Relaxed structures: amorphous SiO2/HfO2 with an oxide layer of 75% Ge and 25% Sn

Each slab has the added oxide between SiO2 below and HfO2 above. Learned potentials melted, quenched and relaxed it. DFT then relaxed only its middle, for up to 12 steps.

A slab (Ge6Hf24O112Si24Sn2), relaxed in r2SCAN:
168
Lattice="10.5 0 0 0 10.5 0 0 0 29" pbc="T T F"
O 3.003 5.303 5.12
O 2.218 7.992 5.154
O 0.328 6.162 5.354
O 0.389 10.054 5.391
O 3.007 0.001 5.683
O 3.948 2.685 5.674
Si 1.937 6.441 5.659
O 8.006 0.011 5.812
O 5.602 4.932 5.901
O 9.13 8.247 5.88
Si 1.809 9.397 5.916
Si 4.059 4.326 5.966
O 8.254 5.712 6.118
Si 9.542 6.713 6.231
Si 9.46 9.825 6.175
Si 3.913 1.186 6.393
O 5.473 0.71 6.549
Si 6.841 5.403 6.898
Si 6.946 0.243 7.055
O 2.064 6.485 7.284
O 3.537 4.511 7.447
O 1.465 8.93 7.479
O 6.519 6.773 7.721
O 9.767 10.467 7.665
O 3.166 1.264 7.838
O 10.076 6.903 7.758
O 6.835 9.361 7.925
O 7.665 1.368 8.006
O 7.048 4.171 7.953
Si 1.074 7.456 8.119
Si 9.141 1.09 8.681
Si 6.793 7.977 8.78
O 10.055 2.446 8.916
Si 3.479 4.357 9.039
O 2.094 3.495 9.22
Si 3.195 0.777 9.379
O 4.978 3.92 9.444
O 4.095 9.952 9.526
Si 6.588 3.967 9.56
O 1.035 7.314 9.701
O 5.476 7.843 9.702
O 8.073 7.989 9.734
Si 0.589 3.335 9.809
O 10.454 4.816 9.976
O 3.306 5.675 9.95
O 9.068 0.341 10.096
O 1.727 0.531 10.057
O 3.912 1.868 10.319
O 7.018 2.558 10.309
O 7.108 5.095 10.63
Si 4.491 8.784 10.556
Si 0.352 6.205 10.692
O 3.142 7.999 10.988
O 0.743 2.629 11.266
Si 2.981 6.428 11.335
Si 8.332 7.805 11.314
O 9.607 6.864 11.399
Si 1.357 1.146 11.538
Si 9.134 0.153 11.677
O 1.502 5.976 11.807
Si 4.018 2.043 11.927
Si 6.941 2.191 11.906
O 5.226 9.12 11.952
O 7.12 7.102 12.128
O 8.651 9.179 12.075
O 0.163 0.298 12.237
O 5.511 1.512 12.305
O 8.116 1.178 12.365
O 3.908 3.569 12.39
O 2.702 1.191 12.459
Ge 7.29 5.234 12.495
O 3.915 6.222 12.647
O 7.196 3.493 12.799
Sn 5.35 7.634 13.29
O 8.843 5.503 13.379
O 5.968 5.624 13.68
Hf 4.16 4.457 14.186
O 3.671 8.329 14.357
O 10.146 3.359 14.613
O 6.568 8.384 14.623
O 5.415 3.146 14.915
O 2.531 3.45 14.881
Ge 9.554 5.004 14.887
Sn 10.036 9.763 15.326
Ge 1.05 2.878 15.558
O 0.436 5.901 15.583
O 3.977 5.921 15.6
O 5.378 0.412 15.929
O 0.874 1.134 15.916
Ge 3.631 7.585 15.931
Ge 6.148 2.048 15.974
O 8.314 5.177 16.11
Ge 6.351 9.237 16.109
O 8.031 10.014 16.055
O 7.802 2.009 16.457
O 4.804 8.541 16.861
O 0.793 3.829 17.076
O 2.349 7.501 17.195
O 7.082 7.96 17.422
O 10.116 9.755 17.475
O 5.526 2.483 17.612
Hf 1.109 5.828 17.558
O 2.79 10.005 17.699
O 2.819 2.006 17.808
Hf 7.874 6.088 17.761
Hf 8.355 0.552 17.869
O 9.824 6.809 17.883
Hf 1.18 0.696 18.038
O 9.907 1.797 18.01
Hf 4.463 0.603 18.084
O 3.115 5.099 18.103
O 5.95 5.267 18.054
O 6.409 10.403 18.118
Si 4.528 5.548 18.767
O 8.189 4.383 18.959
Hf 2.777 8.526 19.141
Hf 6.356 3.303 19.249
Hf 9.949 8.377 19.21
Hf 2.742 3.333 19.289
Hf 9.842 3.267 19.296
O 0.93 4.509 19.346
Hf 6.496 8.72 19.285
O 8.341 9.653 19.448
O 4.495 6.998 19.504
O 4.54 9.556 19.515
O 1.08 9.664 19.504
O 7.91 1.921 19.626
O 1.211 7.118 19.585
O 1.154 1.939 19.747
O 7.971 7.126 19.693
O 4.571 1.819 19.75
O 4.588 4.337 19.866
O 6.32 2.991 21.348
O 9.821 2.992 21.349
O 2.824 8.238 21.335
O 6.327 8.241 21.334
O 9.83 8.238 21.332
O 2.823 2.99 21.352
O 2.825 0.463 21.539
O 6.324 0.465 21.543
O 9.827 0.464 21.537
O 2.827 5.708 21.535
O 6.325 5.711 21.527
O 9.825 5.71 21.532
Hf 1.075 1.579 21.831
Hf 4.574 1.58 21.835
Hf 8.076 1.58 21.832
Hf 1.077 6.825 21.815
Hf 4.576 6.827 21.814
Hf 8.076 6.829 21.813
Hf 2.826 4.243 22.933
Hf 6.325 4.247 22.928
Hf 9.823 4.244 22.931
Hf 2.825 9.487 22.923
Hf 6.326 9.489 22.924
Hf 9.827 9.487 22.92
O 1.071 2.945 23.305
O 4.576 2.948 23.308
O 8.073 2.95 23.304
O 1.075 5.388 23.349
O 4.577 5.392 23.349
O 8.072 5.394 23.347
O 1.075 8.19 23.291
O 4.579 8.195 23.286
O 8.078 8.196 23.286
O 1.075 0.132 23.352
O 4.572 0.135 23.358
O 8.078 0.136 23.353

A slab (Ge6Hf24O112Si24Sn2), relaxed in r2SCAN:
168
Lattice="10.5 0 0 0 10.5 0 0 0 29" pbc="T T F"
O 5.545 3.432 5.234
O 0.218 3.483 5.23
O 7.656 1.917 5.303
O 2.867 2.865 5.268
O 0.972 0.906 5.366
O 0.403 8.743 5.423
O 8.999 10.304 5.423
O 10.279 6.094 5.54
O 8.203 4.44 5.639
Si 1.363 2.436 5.757
Si 7.058 3.302 5.851
Si 0.024 10.211 5.944
Si 9.795 4.607 5.99
O 2.228 7.192 5.953
Si 4.264 2.882 6.114
Si 7.805 0.562 6.168
Si 0.621 7.326 6.163
O 6.435 10.212 6.164
O 4.045 9.175 6.413
O 4.459 1.349 6.643
Si 5.028 10.358 6.946
Si 3.308 7.849 6.962
O 4.31 6.599 7.251
O 1.403 2.57 7.378
O 6.815 3.069 7.422
O 4.238 3.925 7.371
O 10.083 4.404 7.602
O 0.079 10.281 7.582
O 8.265 0.832 7.713
O 0.199 7.421 7.748
O 2.075 5.135 7.783
Si 3.682 5.298 8.005
Si 1.043 3.939 8.178
O 2.537 8.238 8.35
O 5.268 10.115 8.525
Si 9.358 0.05 8.634
O 6.149 5.327 8.732
Si 6.775 3.788 8.882
Si 1.161 7.797 9.054
O 9.931 1.247 9.54
O 8.719 9.354 9.49
O 8.212 3.873 9.671
O 3.565 5.33 9.651
O 1.233 3.897 9.779
O 5.083 7.71 9.838
O 5.793 3.021 9.96
Si 5.939 6.33 10.027
O 1.227 6.529 10.049
Si 5.122 9.362 9.979
O 1.045 9.051 10.125
Si 2.07 5.186 10.39
O 7.413 6.829 10.422
O 3.653 9.877 10.581
O 6.502 9.668 10.88
Si 8.156 9.501 11.034
Si 10.151 1.277 11.129
Si 2.067 9.909 11.083
O 5.579 5.3 11.249
O 1.225 0.818 11.323
Si 8.674 3.878 11.256
Si 5.819 3.686 11.462
O 9.822 2.789 11.624
O 8.964 0.272 11.692
O 9.148 5.389 11.691
Si 8.186 6.708 11.842
O 8.721 8.246 11.925
O 2.193 4.959 11.963
O 7.312 3.474 12.071
O 4.673 3.26 12.513
O 2.147 9.354 12.625
Sn 3.658 4.792 13.227
O 7.314 6.435 13.168
O 4.332 6.606 13.191
Ge 2.169 10.346 14.042
Ge 5.854 6.729 14.052
O 3.675 0.797 14.159
O 0.919 1.034 14.26
O 5.688 8.348 14.574
O 5.625 5.115 14.883
O 2.994 4.428 15.037
O 2.095 9.167 15.354
O 0.384 3.86 15.566
Ge 4.181 1.358 15.724
O 5.427 2.582 15.918
O 1.089 6.653 15.919
O 7.418 10.19 15.853
Sn 0.47 1.906 15.979
Ge 1.633 4.953 15.999
O 8.832 2.239 16.197
O 7.21 6.936 16.218
Si 2.15 7.868 16.259
Ge 5.732 4.258 16.369
O 3.523 7.002 16.388
Hf 6.228 8.731 16.407
O 4.614 10.294 16.497
O 2.762 1.953 16.644
O 10.266 0.093 16.729
Ge 8.58 0.533 16.756
O 7.161 4.417 17.393
O 2.133 4.725 17.762
Hf 8.361 6.714 17.79
O 0.211 2.43 17.948
O 4.695 4.694 17.863
O 9.987 7.828 17.862
O 2.18 8.483 17.899
Hf 8.703 3.178 18.118
O 4.88 8.264 18.141
O 7.452 8.575 18.127
O 9.634 4.992 18.153
O 7.971 1.168 18.332
Hf 3.727 10.089 18.335
Hf 3.49 6.529 18.367
O 4.832 1.379 18.46
Hf 3.248 2.839 18.591
O 2.333 0.859 19.019
O 7.168 6.399 19.468
Hf 0.466 8.16 19.456
Hf 0.591 4.861 19.59
O 1.875 6.538 19.562
Hf 6.397 1.226 19.746
Hf 0.544 1.417 19.677
O 7.216 3.146 19.694
Hf 6.005 4.741 19.659
Hf 6.244 8.339 19.727
O 1.858 3.211 19.925
O 4.65 6.449 20.045
O 10.316 10.055 20.003
O 9.786 3.096 20.102
O 4.553 3.285 20.114
O 4.586 9.869 20.105
O 9.916 6.57 20.184
O 7.154 10.021 20.247
O 0.544 1.318 21.769
O 5.793 1.318 21.767
O 0.546 4.819 21.77
O 5.796 4.82 21.769
O 0.545 8.318 21.768
O 5.795 8.318 21.769
O 3.266 1.316 21.963
O 8.517 1.316 21.962
O 3.266 4.815 21.964
O 8.518 4.815 21.964
O 3.267 8.314 21.964
O 8.517 8.315 21.964
Hf 4.38 3.065 22.252
Hf 9.632 3.065 22.252
Hf 4.382 6.565 22.253
Hf 9.631 6.566 22.252
Hf 4.38 10.065 22.251
Hf 9.63 10.066 22.251
Hf 1.795 1.314 23.352
Hf 7.044 1.314 23.352
Hf 1.795 4.814 23.355
Hf 7.045 4.814 23.354
Hf 1.795 8.312 23.354
Hf 7.045 8.313 23.352
O 0.498 3.068 23.726
O 5.749 3.068 23.724
O 0.498 6.569 23.728
O 5.748 6.568 23.728
O 0.499 10.067 23.726
O 5.748 10.069 23.725
O 2.941 3.064 23.778
O 8.191 3.064 23.777
O 2.94 6.561 23.777
O 8.19 6.563 23.776
O 2.94 10.063 23.774
O 8.19 10.063 23.775

A slab (Ge6Hf24O112Si24Sn2), relaxed in r2SCAN:
168
Lattice="10.5 0 0 0 10.5 0 0 0 29" pbc="T T F"
O 1.528 5.65 5.207
O 10.086 7.745 5.306
O 4.692 8.739 5.347
O 2.357 2.89 5.408
O 7.409 8.107 5.394
O 2.846 0.21 5.455
O 0.362 1.265 5.482
O 3.949 4.829 5.832
O 2.122 8.178 5.826
Si 0.961 7.053 5.888
O 8.904 10.155 5.876
Si 1.901 1.433 5.97
Si 2.369 4.428 5.961
Si 8.849 8.543 6.027
O 8.444 2.309 6.107
O 6.804 4.389 6.12
Si 3.306 9.261 6.054
Si 5.981 8.136 6.158
Si 9.491 1.085 6.327
Si 5.364 5.053 6.601
O 5.612 6.641 6.641
Si 8.04 3.655 6.931
O 9.398 4.539 7.183
O 1.598 4.3 7.417
O 0.579 6.617 7.405
O 6.166 9.104 7.465
O 1.927 1.31 7.603
O 8.875 8.168 7.601
O 3.611 9.394 7.653
O 9.86 1.13 7.914
Si 0.256 5.11 7.92
O 5.057 4.369 8.032
O 7.438 3.297 8.408
Si 4.966 9.235 8.544
Si 0.757 1.27 8.719
Si 6.123 3.958 9.175
Si 8.85 8.419 9.194
O 5.068 0.033 9.494
O 0.223 5.033 9.517
O 4.91 7.915 9.475
O 1.054 10.359 9.486
O 8.386 9.924 9.63
O 10.323 8.109 9.786
O 0.736 2.301 9.94
O 7.826 7.394 9.9
O 6.308 5.312 10.047
O 5.455 2.92 10.19
O 2.462 8.206 10.18
Si 1.068 8.996 10.33
Si 7.418 6.157 10.834
Si 3.94 7.981 10.774
Si 10.184 4.977 11.03
O 8.607 5.105 10.983
Si 5.132 0.131 11.118
Si 8.218 10.497 11.144
O 9.321 1.182 11.44
O 6.696 0.422 11.46
Si 0.196 2.092 11.469
O 4.02 6.597 11.553
Si 4.923 2.856 11.723
O 4.496 9.232 11.68
O 4.283 1.357 11.756
O 10.432 3.629 11.878
O 0.338 6.189 11.897
O 0.931 9.27 11.91
O 3.844 4.029 12.107
O 8.435 9.233 12.148
O 7.042 6.607 12.351
O 1.323 1.579 12.523
O 6.178 2.983 12.71
Si 3.857 5.531 12.737
Sn 10.012 8.982 13.194
O 2.549 5.915 13.602
Ge 0.828 6.122 13.569
O 5.081 5.691 13.783
Si 6.667 6.049 13.836
O 10.32 0.192 14.091
Ge 1.298 1.399 14.275
O 0.214 7.59 14.309
O 7.482 4.761 14.357
Sn 6.503 3.052 14.631
O 0.149 4.976 14.627
O 2.247 2.818 14.892
O 6.895 7.216 14.962
O 8.377 9.612 15.028
O 10.38 2.237 15.137
O 4.985 1.863 15.182
O 2.127 0.264 15.392
Ge 9.194 0.809 15.365
O 7.772 1.784 15.46
Ge 7.202 8.645 15.853
Hf 0.639 3.84 16.107
O 5.369 4.172 16.087
Hf 3.692 2.737 16.276
O 2.548 4.791 16.29
O 2.365 8.02 16.284
O 5.711 9.369 16.377
O 10.046 0.3 16.87
Ge 2.407 6.397 16.911
Hf 2.088 9.791 17.097
O 9.515 4.137 17.208
O 7.97 8.384 17.498
O 3.783 1.008 17.64
O 1.481 2.515 17.666
O 0.847 6.221 17.739
Hf 5.515 4.941 17.838
O 4.009 6.419 17.805
O 7.393 5.885 17.936
O 7.354 0.45 18.135
Hf 5.352 10.216 18.086
O 4.239 3.522 18.309
O 0.641 9.001 18.38
Hf 9.165 9.859 18.357
O 3.544 9.146 18.479
O 6.957 3.589 18.633
Ge 8.566 4.574 18.551
Hf 0.355 7.248 19.371
Hf 7.41 7.357 19.358
O 5.857 8.667 19.387
Hf 7.503 1.889 19.511
Hf 3.525 2.135 19.52
Hf 0.599 2.382 19.455
Hf 4.046 7.503 19.525
O 9.183 3.233 19.636
O 9.153 5.886 19.762
O 9.08 8.404 19.797
O 1.991 0.827 19.886
O 9.257 0.753 19.883
O 5.517 1.111 19.854
O 5.619 6.106 19.885
O 2.202 6.719 19.956
O 2.091 3.446 20.086
O 0.382 1.989 21.583
O 3.883 1.988 21.585
O 7.385 1.99 21.584
O 0.385 7.237 21.583
O 3.884 7.238 21.58
O 7.383 7.24 21.582
O 0.388 4.712 21.779
O 3.886 4.711 21.78
O 7.385 4.713 21.778
O 0.39 9.963 21.781
O 3.886 9.961 21.78
O 7.385 9.963 21.779
Hf 2.138 0.576 22.07
Hf 5.636 0.577 22.07
Hf 9.137 0.576 22.067
Hf 2.136 5.826 22.067
Hf 5.636 5.827 22.066
Hf 9.136 5.826 22.065
Hf 0.386 3.24 23.168
Hf 3.886 3.241 23.169
Hf 7.386 3.241 23.168
Hf 0.387 8.49 23.167
Hf 3.885 8.489 23.167
Hf 7.385 8.49 23.167
O 2.134 1.948 23.54
O 5.636 1.948 23.54
O 9.136 1.944 23.54
O 2.138 7.197 23.537
O 5.634 7.197 23.537
O 9.135 7.194 23.537
O 2.136 4.389 23.597
O 5.636 4.388 23.594
O 9.136 4.386 23.59
O 2.136 9.638 23.599
O 5.636 9.637 23.595
O 9.136 9.634 23.59

A slab (Ge6Hf24O112Si24Sn2), relaxed in r2SCAN:
168
Lattice="10.5 0 0 0 10.5 0 0 0 29" pbc="T T F"
O 2.196 9.582 5.102
O 3.457 1.497 5.241
O 4.907 9.695 5.26
O 2.229 6.995 5.387
O 3.56 4.339 5.484
O 10.252 8.343 5.617
Si 3.481 10.419 5.672
Si 1.383 8.343 5.821
O 7.583 8.795 5.872
Si 3.714 2.834 6.171
Si 2.72 5.62 6.151
Si 6.082 9.27 6.337
O 10.402 2.577 6.382
O 9.355 0.16 6.457
O 1.267 4.969 6.471
Si 9.071 9.065 6.528
O 5.261 2.635 6.691
Si 0.986 3.529 7.145
O 6.335 0.138 7.152
Si 9.438 1.567 7.238
O 5.471 8.047 7.2
O 2.467 2.821 7.268
O 3.37 10.364 7.312
O 7.912 2.169 7.39
O 3.667 6.087 7.397
O 1.453 8.596 7.426
Si 6.341 1.71 7.507
O 9.073 8.654 8.116
Si 4.519 7.212 8.209
Si 2.511 9.425 8.33
O 0.241 3.894 8.519
O 10.253 1.353 8.632
O 9.43 6.233 8.857
O 3.45 8.221 8.92
O 6.11 1.863 9.104
O 5.426 6.149 9.061
Si 8.979 7.714 9.415
O 1.812 10.356 9.43
Si 10.178 4.96 9.564
Si 0.618 0.87 9.899
O 7.488 8.01 10.081
O 9.139 4.162 10.539
O 0.909 5.491 10.481
O 5.869 10.165 10.475
Si 5.991 1.296 10.609
O 10.063 8.038 10.575
O 10.095 0.064 10.832
O 1.251 2.011 10.866
Sn 5.487 5.805 10.951
Si 6.316 8.708 11.011
O 4.644 2.088 11.094
O 5.046 7.69 11.179
Si 10.362 9.209 11.646
O 7.155 1.651 11.687
O 7.203 5.458 11.693
Si 8.602 4.718 11.979
O 4.268 4.661 12.067
Si 0.786 5.457 12.105
O 1.302 9.079 12.336
Si 1.33 2.435 12.446
Si 4.321 2.973 12.405
O 9.717 5.816 12.49
O 6.777 8.824 12.546
O 0.863 3.948 12.622
O 1.96 6.322 12.736
O 9.318 9.232 12.845
O 2.886 2.493 12.931
O 8.395 3.586 13.119
O 0.33 1.6 13.401
Ge 7.182 2.265 13.407
O 5.482 2.792 13.492
O 3.384 8.404 13.741
Sn 3.619 6.479 13.75
Si 1.935 9.068 13.847
O 5.615 6.721 13.884
Si 6.351 8.177 13.971
O 7.643 0.534 14.164
Si 8.576 9.649 14.161
O 1.955 0.049 14.46
O 7.808 8.325 14.74
O 5.491 9.291 14.732
O 1.055 8.166 14.896
Ge 0.497 0.918 15.056
O 7.346 2.699 15.193
O 9.603 10.21 15.325
O 3.086 5.765 15.484
O 9.872 2.202 15.827
Hf 8.751 4 16.128
O 2.962 2.943 16.247
O 4.242 0.46 16.334
Hf 8.058 1.119 16.304
O 10.479 6.153 16.326
O 7.691 5.684 16.442
Ge 5.323 9.638 16.401
Ge 0.938 7.602 16.526
O 1.162 0.605 16.744
Ge 3.276 4.564 16.73
O 6.826 10.215 17.149
O 5.011 8.087 17.212
Hf 2.987 1.399 17.498
O 7.746 2.791 17.497
O 4.895 4.677 17.477
O 10.178 8.296 17.638
O 9.696 4.38 17.839
Hf 6.177 6.295 17.8
O 2.194 7.886 17.77
Hf 9.151 6.442 17.925
O 9.01 0.543 18.166
O 2.406 4.907 18.221
Ge 0.206 0.917 18.276
O 7.542 7.787 18.32
O 1.02 2.422 18.55
O 3.836 10.327 18.805
O 3.969 2.34 18.997
O 7.418 5.239 18.957
Hf 3.881 8.271 19.016
O 1.083 10.277 19.188
O 4.738 6.447 19.343
Hf 7.593 9.643 19.305
O 0.039 6.303 19.403
Hf 7.603 3.29 19.451
Hf 0.596 4.287 19.471
Hf 0.596 8.381 19.542
O 6.727 1.115 19.586
Hf 4.059 4.463 19.65
Hf 4.848 0.871 20.145
O 5.726 9.17 20.079
O 9.243 8.888 20.204
O 9.412 3.379 20.265
O 5.767 3.508 20.299
O 2.431 8.28 20.338
O 2.346 3.83 20.398
O 0.616 4.893 21.922
O 4.115 4.891 21.923
O 7.617 4.893 21.922
O 0.616 10.141 21.904
O 4.112 10.14 21.904
O 7.614 10.14 21.906
O 0.617 2.369 22.113
O 4.12 2.367 22.112
O 7.619 2.369 22.114
O 0.616 7.614 22.105
O 4.117 7.615 22.107
O 7.616 7.614 22.105
Hf 2.369 3.483 22.408
Hf 5.868 3.483 22.409
Hf 9.367 3.485 22.408
Hf 2.367 8.732 22.389
Hf 5.867 8.731 22.388
Hf 9.367 8.73 22.389
Hf 0.618 0.894 23.491
Hf 4.118 0.893 23.491
Hf 7.619 0.894 23.493
Hf 0.616 6.15 23.501
Hf 4.116 6.152 23.502
Hf 7.616 6.151 23.503
O 2.368 2.045 23.928
O 5.87 2.044 23.931
O 9.368 2.043 23.93
O 2.365 4.859 23.877
O 5.867 4.859 23.877
O 9.365 4.859 23.877
O 2.366 7.3 23.922
O 5.866 7.301 23.924
O 9.366 7.3 23.924
O 2.368 10.106 23.857
O 5.865 10.106 23.855
O 9.37 10.104 23.856

A slab (Ge6Hf24O112Si24Sn2), relaxed in r2SCAN:
168
Lattice="10.5 0 0 0 10.5 0 0 0 29" pbc="T T F"
O 2.8 1.732 5.087
O 3.78 4.45 5.18
O 2.109 9.531 5.319
O 5.702 6.305 5.435
O 2.849 6.98 5.512
Si 4.111 5.93 5.831
Si 3.501 2.99 5.869
O 8.087 7.658 5.905
Si 2.239 0.499 6.018
O 0.204 7.961 6.218
Si 1.842 8.138 6.161
O 8.111 5.045 6.308
Si 7.133 6.383 6.307
O 0.777 1.049 6.444
O 4.866 2.257 6.359
O 9.102 10.183 6.423
O 8.94 2.442 6.732
Si 9.228 8.556 6.675
Si 9.775 1.052 7.032
O 2.535 3.349 7.134
O 3.264 0.193 7.299
Si 8.142 3.76 7.333
O 4.159 5.885 7.455
O 6.579 3.515 7.611
O 2.259 8.384 7.73
Si 5.511 2.351 7.834
O 6.653 6.576 7.85
O 4.837 8.443 7.863
Si 3.508 9.333 8.193
Si 5.133 6.892 8.298
O 8.918 8.432 8.265
O 6.283 1.079 8.479
O 9.939 0.973 8.652
Si 2.794 3.078 8.703
O 8.663 4.085 8.844
O 4.367 2.756 8.902
O 1.799 1.824 9.276
O 2.599 4.412 9.624
O 3.543 9.695 9.749
Si 9.204 9.079 9.768
Si 0.493 0.972 9.874
O 4.966 6.755 9.857
Si 6.882 0.806 9.979
O 7.958 10.107 10.015
O 0.169 9.824 10.148
O 6.443 4.541 10.192
Si 7.88 3.786 10.257
O 7.575 2.193 10.457
O 9.029 7.821 10.814
O 5.628 0.387 10.93
Si 5.697 5.768 10.901
Si 3.111 4.365 11.168
Si 4.268 10.036 11.156
O 0.126 1.73 11.281
O 3.42 2.829 11.472
O 8.711 4.378 11.502
O 4.414 5.198 11.693
O 6.757 6.631 11.719
O 4.593 8.72 12.041
O 3.149 0.214 12.082
O 1.919 4.867 12.122
Si 8.111 7.404 12.089
O 7.724 8.786 12.841
Si 10.341 1.768 12.898
O 2.577 7.275 13.045
Sn 3.045 1.845 13.075
O 9.207 0.649 13.22
O 8.825 6.384 13.205
Ge 8.608 4.481 13.294
Si 2.131 5.768 13.442
Si 3.903 8.174 13.393
O 6.991 3.702 13.513
O 9.814 3.171 13.554
O 1.238 1.546 13.707
O 5.083 7.173 13.941
Ge 8.723 9.672 13.948
O 0.737 5.624 14.18
O 4.418 2.446 14.283
O 10.095 8.685 14.344
O 3.218 5.158 14.498
O 3.41 9.143 14.617
Ge 5.843 3.315 14.777
Hf 10.084 6.885 15.076
O 8.914 4.948 15.155
Ge 4.556 6.061 15.159
O 7.67 9.69 15.379
O 5.646 4.827 15.672
O 8.962 1.694 15.947
O 6.192 2.231 16.108
Sn 9.782 3.539 16.216
O 1.295 7.291 16.279
O 4.29 7.15 16.506
O 8.654 7.375 16.526
Hf 2.693 8.811 16.45
O 1.042 2.844 16.594
Si 7.868 8.82 16.726
Ge 7.615 1.807 17.026
O 1.374 10.146 17.037
O 6.551 8.416 17.597
O 8.218 3.316 17.822
O 10.283 5.072 17.777
O 8.751 9.656 17.793
O 3.979 10.198 17.805
Hf 1.515 1.457 17.894
O 3.346 5.249 18.046
O 6.633 0.734 18.078
O 3.451 2.209 18.089
Hf 1.474 6.288 18.233
O 6.852 5.71 18.281
Hf 5.057 6.621 18.387
O 2.819 7.866 18.431
Ge 4.903 1.244 18.453
Hf 8.752 6.59 18.544
O 10.225 1.359 18.762
O 0.075 7.674 18.831
O 5.357 2.809 19.33
Hf 10.12 9.742 19.347
Hf 3.341 3.901 19.519
Hf 6.912 9.407 19.481
O 1.568 2.873 19.585
Hf 6.946 4.01 19.604
Hf 3.445 9.321 19.611
Hf 10.028 3.364 19.7
O 5.142 8.111 19.722
O 8.192 7.938 19.813
O 1.633 10.329 19.866
O 5.025 0.215 19.997
O 8.756 5.187 19.991
O 5.024 5.274 20.027
O 1.679 5.436 20.025
O 8.475 0.024 20.145
O 8.335 2.699 20.276
O 3.305 4.17 21.677
O 6.805 4.169 21.678
O 10.304 4.171 21.68
O 3.305 9.419 21.677
O 6.804 9.42 21.678
O 10.303 9.421 21.676
O 3.305 1.446 21.873
O 6.805 1.447 21.875
O 10.305 1.447 21.874
O 3.305 6.697 21.875
O 6.806 6.696 21.874
O 10.306 6.699 21.871
Hf 1.554 0.334 22.159
Hf 5.055 0.334 22.162
Hf 8.554 0.335 22.161
Hf 1.554 5.585 22.162
Hf 5.055 5.584 22.162
Hf 8.555 5.584 22.162
Hf 3.305 2.92 23.26
Hf 6.805 2.921 23.262
Hf 10.305 2.92 23.262
Hf 3.305 8.17 23.262
Hf 6.806 8.169 23.261
Hf 10.305 8.169 23.26
O 1.558 4.215 23.634
O 5.051 4.215 23.635
O 8.552 4.216 23.636
O 1.553 9.465 23.633
O 5.054 9.464 23.635
O 8.553 9.465 23.634
O 1.554 1.774 23.685
O 5.055 1.774 23.686
O 8.555 1.776 23.687
O 1.554 7.024 23.687
O 5.056 7.024 23.686
O 8.557 7.024 23.687
